Relaxed structures from a DFT study of Cu on Sc's site at the superlattice intrinsic stacking fault on (111) in Al3Sc (Pm-3m)

They can include metastable forms and reference structures, such as a clean host or a free molecule. Learned potentials proposed many of the starting structures, and made any amorphous part.

A guest at one site (Al90CuSc29), relaxed in r2SCAN:
120
Lattice="8.6692 -5.0052 0 0 10.0104 0 -2.8897 -1.6684 23.5511" pbc="T T T"
Al 1.42 -0.798 1.148
Al 0.016 1.634 1.148
Al 7.277 4.205 1.131
Sc 5.757 -3.312 1.215
Al 4.334 -0.816 1.205
Al 7.23 -0.847 1.205
Sc 2.926 1.693 1.222
Al 5.802 1.679 1.204
Al 1.457 4.166 1.205
Al 4.352 4.19 1.204
Sc 0.007 6.646 1.215
Al 2.878 6.69 1.205
Al 7.232 -4.161 3.548
Al 0.01 8.349 3.548
Sc 2.9 -1.66 3.569
Al 5.791 -1.657 3.568
Al 1.456 0.844 3.554
Al 4.347 0.841 3.572
Al 7.229 0.843 3.565
Sc 0.01 3.346 3.569
Al 2.899 3.349 3.572
Sc 5.79 3.346 3.56
Al 1.458 5.848 3.568
Al 4.341 5.844 3.565
Al 4.341 -2.495 5.933
Al 7.232 -2.495 5.927
Sc 0.008 0.008 5.917
Al 2.898 0.008 5.929
Sc 5.788 0.007 5.942
Al 1.453 2.511 5.929
Al 4.349 2.514 5.93
Al 7.23 2.51 5.926
Al 0.007 5.011 5.933
Sc 2.897 5.014 5.942
Al 5.786 5.012 5.926
Al 1.452 7.516 5.927
Sc 5.787 -3.329 8.29
Al 1.457 -0.83 8.28
Al 4.333 -0.831 8.288
Al 7.239 -0.831 8.286
Al 0.007 1.682 8.28
Sc 2.898 1.676 8.295
Al 5.787 1.685 8.283
Al 1.444 4.173 8.288
Al 4.35 4.173 8.283
Al 7.223 4.173 8.279
Sc 0.007 6.681 8.29
Al 2.897 6.69 8.286
Al 7.297 -4.208 10.627
Al 5.783 -1.58 10.628
Al 1.374 0.797 10.629
Al 4.411 0.799 10.628
Al 7.158 0.799 10.628
Sc 5.784 3.343 10.647
Al 2.894 3.425 10.628
Al 1.52 5.803 10.628
Al 4.268 5.804 10.628
Al 0.001 8.429 10.627
Sc 2.892 -1.662 10.654
Sc 0.004 3.34 10.654
Al 2.893 -3.418 12.979
Sc 5.78 -3.331 12.956
Al -1.382 -0.795 12.984
Al 1.371 -0.791 12.981
Al 4.406 -0.786 12.978
Al -0.002 1.587 12.981
Al 5.781 1.599 12.984
Sc 2.887 1.67 12.955
Al -1.516 4.219 12.979
Al 1.52 4.214 12.978
Al 4.272 4.211 12.984
Sc 0.003 6.676 12.956
Al 4.342 -4.165 15.323
Al -0.004 -1.676 15.327
Sc 2.885 -1.668 15.318
Al 5.776 -1.676 15.32
Al -1.457 0.839 15.327
Al 1.447 0.839 15.32
Al 4.323 0.841 15.324
Sc -0.005 3.337 15.318
Al 2.887 3.329 15.324
Al -1.438 5.847 15.323
Al 1.434 5.845 15.32
Sc 5.776 3.338 15.353
Al 5.778 -4.998 17.7
Al 1.438 -2.499 17.683
Al 4.332 -2.504 17.679
Sc -0.006 0 17.672
Al 2.884 0.001 17.681
Sc 5.776 -0.001 17.665
Al -1.448 2.499 17.683
Al 1.44 2.503 17.681
Al 4.326 2.501 17.693
Al -0.005 5.008 17.679
Sc 2.884 5.008 17.665
Al -1.442 7.508 17.7
Al 2.903 -3.342 20.047
Sc 5.78 -3.3 20.039
Al 1.426 -0.841 20.049
Al 4.327 -0.824 20.043
Al -0.018 1.66 20.049
Sc 2.862 1.655 20.039
Al 5.784 1.672 20.047
Al -1.445 4.19 20.047
Al 1.447 4.164 20.043
Al 4.337 4.178 20.047
Sc 0.03 6.66 20.039
Al -1.492 -0.858 20.12
Cu 5.438 3.143 22.094
Al 4.383 -4.243 22.403
Al -0.072 -1.661 22.411
Sc 2.896 -1.67 22.398
Al 5.784 -1.666 22.399
Al -1.477 0.773 22.411
Al 1.444 0.837 22.404
Al 4.348 0.845 22.404
Sc -0.001 3.347 22.398
Al 2.903 3.348 22.404
Al 1.447 5.847 22.399
Al -1.486 5.923 22.403
